Relaxed surfaces of NiPt6Al2 (Fmmm)

Miller indices refer to the conventional cell with roughly a = 3.9 Å, b = 11.2 Å, c = 11.9 Å. A slab's termination, or an adsorbate's site, needn't be the most stable one. Unless it was free, the lattice is the bulk crystal's, which may come from another functional.

A (010) slab (4 Al, 2 Ni and 12 Pt atoms), relaxed in RPBE:
18
Lattice="3.9617 0 0 -1.9808 5.9725 0 0 0 23.4641" pbc="T T F"
Pt 1.981 0 7.164
Pt 0 2.01 7.239
Pt 1.981 3.962 7.239
Ni 0 0 8.912
Al 1.981 1.873 8.892
Al 0 4.099 8.892
Pt 0.001 2.012 10.64
Pt 1.98 3.961 10.64
Pt 1.981 0 10.719
Pt 0 0 12.745
Pt 1.982 2.012 12.824
Pt -0.001 3.961 12.824
Ni 1.981 0 14.552
Al 0 1.873 14.572
Al 1.981 4.099 14.572
Pt 1.981 2.01 16.226
Pt 0 3.962 16.226
Pt 0 0 16.3

A (010) slab with H added as an adsorbate (8 Al, 1 H, 4 Ni and 24 Pt atoms), relaxed in RPBE with the first 24 atoms held:
37
Lattice="1.9808 5.9725 0 -7.9233 0 0 0 0 23.4641" pbc="T T F"
Pt -5.943 0 5.914
Pt -1.981 0 5.914
Pt -3.961 2.01 5.989
Pt 0 2.01 5.989
Pt -5.943 3.962 5.989
Pt -1.981 3.962 5.989
Al -5.942 1.873 7.642
Al -1.981 1.873 7.642
Al -3.962 4.099 7.642
Al 0 4.099 7.642
Ni -3.962 0 7.662
Ni 0 0 7.662
Pt -3.961 2.012 9.39
Pt 0.001 2.012 9.39
Pt -5.943 3.961 9.39
Pt -1.982 3.961 9.39
Pt -5.943 0 9.469
Pt -1.981 0 9.469
Pt -3.962 0 11.495
Pt 0 0 11.495
Pt -5.942 2.012 11.574
Pt -1.98 2.012 11.574
Pt -3.962 3.961 11.574
Pt -0.001 3.961 11.574
Ni -5.943 0 13.288
Ni -1.981 0 13.296
Al -3.965 1.886 13.313
Al -0.006 1.87 13.321
Al -5.939 4.087 13.313
Al -1.975 4.103 13.321
Pt -3.971 0.04 15.031
Pt -5.964 2.018 14.963
Pt -1.951 1.958 15.04
Pt -3.94 3.955 14.963
Pt -0.03 4.014 15.039
Pt -5.934 5.932 15.031
H -0.992 2.986 16.087

A (010) slab with H added as an adsorbate (8 Al, 1 H, 4 Ni and 24 Pt atoms), relaxed in RPBE with the first 24 atoms held:
37
Lattice="1.9808 5.9725 0 -7.9233 0 0 0 0 23.4641" pbc="T T F"
Pt -5.943 0 5.914
Pt -1.981 0 5.914
Pt -3.961 2.01 5.989
Pt 0 2.01 5.989
Pt -5.943 3.962 5.989
Pt -1.981 3.962 5.989
Al -5.942 1.873 7.642
Al -1.981 1.873 7.642
Al -3.962 4.099 7.642
Al 0 4.099 7.642
Ni -3.962 0 7.662
Ni 0 0 7.662
Pt -3.961 2.012 9.39
Pt 0.001 2.012 9.39
Pt -5.943 3.961 9.39
Pt -1.982 3.961 9.39
Pt -5.943 0 9.469
Pt -1.981 0 9.469
Pt -3.962 0 11.495
Pt 0 0 11.495
Pt -5.942 2.012 11.574
Pt -1.98 2.012 11.574
Pt -3.962 3.961 11.574
Pt -0.001 3.961 11.574
Ni -5.948 0 13.293
Ni -1.975 0 13.293
Al -3.956 1.875 13.317
Al -0.006 1.936 13.293
Al -5.937 4.036 13.293
Al -1.987 4.097 13.317
Pt -3.962 0 15.029
Pt 0 0 15.021
Pt -5.946 1.998 14.97
Pt -1.974 2.013 14.962
Pt -3.968 3.96 14.962
Pt 0.004 3.975 14.97
H 0 0 16.596

A (010) slab with OH added as an adsorbate (8 Al, 1 H, 4 Ni, 1 O and 24 Pt atoms), relaxed in RPBE with the first 24 atoms held:
38
Lattice="1.9808 5.9725 0 -7.9233 0 0 0 0 23.4641" pbc="T T F"
Pt -5.943 0 5.914
Pt -1.981 0 5.914
Pt -3.961 2.01 5.989
Pt 0 2.01 5.989
Pt -5.943 3.962 5.989
Pt -1.981 3.962 5.989
Al -5.942 1.873 7.642
Al -1.981 1.873 7.642
Al -3.962 4.099 7.642
Al 0 4.099 7.642
Ni -3.962 0 7.662
Ni 0 0 7.662
Pt -3.961 2.012 9.39
Pt 0.001 2.012 9.39
Pt -5.943 3.961 9.39
Pt -1.982 3.961 9.39
Pt -5.943 0 9.469
Pt -1.981 0 9.469
Pt -3.962 0 11.495
Pt 0 0 11.495
Pt -5.942 2.012 11.574
Pt -1.98 2.012 11.574
Pt -3.962 3.961 11.574
Pt -0.001 3.961 11.574
Ni -1.981 -0.001 13.323
Al -3.946 1.882 13.314
Al -0.008 1.874 13.31
Al -5.959 4.09 13.315
Al -1.972 4.101 13.313
Ni -3.961 5.971 13.279
Pt -5.964 2.027 14.946
Pt -3.946 3.946 14.941
Pt -4.005 0.02 15.024
Pt -5.898 5.96 15.029
Pt -1.955 1.92 15.054
Pt -0.017 4.058 15.057
O -1.004 3.016 16.689
H -0.365 2.37 17.047

A (133) slab (20 Al, 10 Ni and 60 Pt atoms), relaxed in r2SCAN:
90
Lattice="8.3145 0 0 -0.0085 13.8918 0 0 0 23.3085" pbc="T T F"
Al 1.293 3.732 7.156
Al 4.238 3.689 7.247
Ni 6.878 3.682 7.177
Pt 2.763 5.859 7.21
Pt 5.533 5.931 7.227
Pt 8.282 5.914 7.232
Al 0.077 10.635 7.247
Ni 2.716 10.628 7.177
Al 5.446 10.678 7.156
Pt 6.916 12.805 7.21
Pt 1.371 12.877 7.227
Pt 4.121 12.86 7.232
Pt 5.539 1.425 7.252
Pt 8.3 1.489 7.283
Pt 2.744 1.575 7.26
Pt 1.378 8.371 7.252
Pt 4.139 8.435 7.283
Pt 6.897 8.521 7.26
Al 6.856 1.996 9.334
Pt 0 4.144 9.348
Al 2.694 8.941 9.334
Pt 4.153 11.09 9.348
Al 1.453 1.925 9.439
Ni 4.151 1.965 9.395
Pt 2.751 4.171 9.355
Pt 5.538 4.205 9.392
Al 5.606 8.871 9.439
Ni 8.304 8.911 9.395
Pt 6.904 11.117 9.355
Pt 1.376 11.151 9.392
Pt 4.145 6.738 9.548
Pt 6.923 6.672 9.534
Pt 2.762 13.618 9.534
Pt 8.298 13.684 9.548
Pt 1.39 6.693 9.581
Pt 5.543 13.639 9.581
Pt 5.557 2.487 11.517
Pt 8.308 2.512 11.51
Pt 1.396 9.433 11.517
Pt 4.146 9.458 11.51
Al 4.091 0.352 11.61
Pt 2.773 2.551 11.561
Al 8.244 7.298 11.61
Pt 6.926 9.497 11.561
Ni 1.393 0.311 11.654
Al 7.009 0.27 11.699
Pt 4.166 5.017 11.747
Al 2.847 7.216 11.699
Ni 5.546 7.257 11.654
Pt 0.004 11.963 11.747
Pt 1.381 5.081 11.792
Pt 6.945 5.056 11.799
Pt 2.784 12.001 11.799
Pt 5.534 12.027 11.792
Pt 5.549 0.875 13.728
Pt 1.387 7.821 13.728
Pt 2.793 0.829 13.761
Pt 0.015 0.895 13.775
Pt 4.168 7.841 13.775
Pt 6.946 7.775 13.761
Pt 1.401 3.363 13.916
Ni 2.788 5.603 13.913
Al 5.486 5.643 13.869
Pt 5.554 10.309 13.916
Ni 6.941 12.549 13.913
Al 1.324 12.589 13.869
Pt 4.187 3.396 13.953
Pt 6.939 3.423 13.96
Al 0.083 5.572 13.974
Pt 0.026 10.342 13.953
Pt 2.777 10.369 13.96
Al 4.236 12.518 13.974
Pt 4.194 5.992 16.049
Pt 6.953 6.079 16.025
Pt 0.033 12.938 16.049
Pt 2.791 13.025 16.025
Pt 1.406 1.637 16.082
Pt 4.176 1.708 16.098
Pt 6.971 1.653 16.077
Ni 0.061 3.885 16.131
Al 2.7 3.879 16.061
Pt 1.399 6.142 16.056
Pt 2.809 8.599 16.077
Pt 5.559 8.583 16.082
Pt 0.014 8.654 16.098
Ni 4.214 10.831 16.131
Al 6.853 10.825 16.061
Pt 5.552 13.088 16.056
Al 5.645 3.835 16.153
Al 1.484 10.781 16.153

A (001) slab (8 Al, 4 Ni and 24 Pt atoms), relaxed in r2SCAN:
36
Lattice="3.9175 0 0 0 11.1289 0 0 0 24.0594" pbc="T T F"
Al 1.959 0 7.173
Pt 0 1.68 7.15
Pt 1.959 3.885 7.15
Al 0 5.564 7.173
Pt 1.959 7.244 7.15
Pt 0 9.449 7.15
Ni 0 0 9.088
Pt 1.959 1.763 9.094
Pt 0 3.801 9.094
Ni 1.959 5.564 9.088
Pt 0 7.328 9.094
Pt 1.959 9.365 9.094
Al 1.959 0 10.948
Al 0 5.564 10.948
Pt 0 1.689 11.067
Pt 1.959 3.875 11.067
Pt 1.959 7.254 11.067
Pt 0 9.44 11.067
Pt 1.959 1.689 12.993
Pt 0 3.875 12.993
Pt 0 7.254 12.993
Pt 1.959 9.44 12.993
Al 0 0 13.111
Al 1.959 5.564 13.111
Ni 1.959 0 14.972
Pt 0 1.763 14.966
Pt 1.959 3.801 14.966
Ni 0 5.564 14.972
Pt 1.959 7.328 14.966
Pt 0 9.365 14.966
Al 0 0 16.886
Pt 1.959 1.68 16.909
Pt 0 3.885 16.909
Al 1.959 5.564 16.886
Pt 0 7.244 16.909
Pt 1.959 9.449 16.909

A (021) slab (20 Al, 10 Ni and 60 Pt atoms), relaxed in r2SCAN:
90
Lattice="3.9175 0 0 0 26.0281 0 0 0 29.9887" pbc="T T F"
Pt 1.959 21.801 7.355
Al 1.959 19.472 8.163
Pt 0 23.629 8.183
Pt 1.959 16.99 8.825
Ni 0 21.155 8.816
Pt 1.959 25.386 8.978
Pt 0 18.713 9.495
Al 1.959 22.881 9.641
Pt 0 1.18 9.715
Pt 1.959 14.28 9.692
Pt 1.959 2.965 10.549
Al 1.959 11.885 10.452
Pt 0 16.078 10.529
Pt 1.959 20.48 10.485
Al 0 24.838 10.528
Pt 1.959 9.385 11.135
Ni 0 13.523 11.116
Ni 1.959 0.497 11.29
Pt 0 4.751 11.294
Pt 0 22.297 11.255
Pt 1.959 17.785 11.496
Pt 0 11.079 11.812
Al 0 2.203 12.004
Pt 1.959 6.639 11.962
Al 1.959 15.219 12.007
Pt 1.959 24.036 12.062
Pt 0 19.636 12.279
Al 1.959 4.187 12.819
Pt 0 8.403 12.81
Pt 1.959 12.815 12.795
Pt 0 25.798 12.92
Al 0 17.186 13.017
Pt 1.959 21.41 13.209
Pt 1.959 1.593 13.64
Ni 0 5.889 13.561
Pt 0 14.636 13.571
Pt 1.959 10.1 13.816
Ni 1.959 18.886 13.836
Pt 0 23.133 14.058
Al 1.959 7.535 14.328
Pt 0 3.36 14.364
Pt 1.959 16.357 14.458
Pt 0 11.955 14.589
Al 0 20.584 14.665
Pt 1.959 24.96 14.792
Pt 1.959 5.125 15.197
Al 0 9.501 15.324
Pt 0 18.13 15.4
Pt 1.959 13.728 15.531
Pt 0 0.696 15.625
Al 1.959 22.55 15.662
Pt 0 6.951 15.931
Ni 1.959 11.198 16.154
Pt 1.959 19.985 16.173
Pt 1.959 2.463 16.349
Pt 0 15.449 16.418
Ni 0 24.195 16.428
Pt 1.959 8.674 16.78
Al 0 12.899 16.971
Pt 0 4.286 17.069
Pt 1.959 17.27 17.194
Pt 0 21.682 17.18
Al 1.959 25.897 17.171
Pt 0 10.448 17.71
Pt 1.959 6.048 17.927
Al 0 1.853 17.985
Al 1.959 14.865 17.982
Pt 1.959 23.445 18.027
Pt 0 19.006 18.176
Pt 1.959 12.299 18.494
Ni 1.959 3.559 18.699
Pt 0 7.787 18.734
Pt 0 25.334 18.695
Ni 0 16.562 18.873
Pt 1.959 20.699 18.855
Pt 1.959 1.091 19.44
Al 0 5.246 19.461
Pt 1.959 9.604 19.503
Pt 0 14.006 19.46
Al 1.959 18.2 19.537
Pt 0 2.876 20.274
Al 1.959 7.203 20.348
Pt 1.959 15.805 20.297
Pt 0 11.37 20.493
Pt 1.959 4.699 21.012
Ni 0 8.929 21.173
Pt 1.959 13.094 21.165
Pt 0 6.455 21.806
Al 1.959 10.612 21.826
Pt 1.959 8.284 22.634
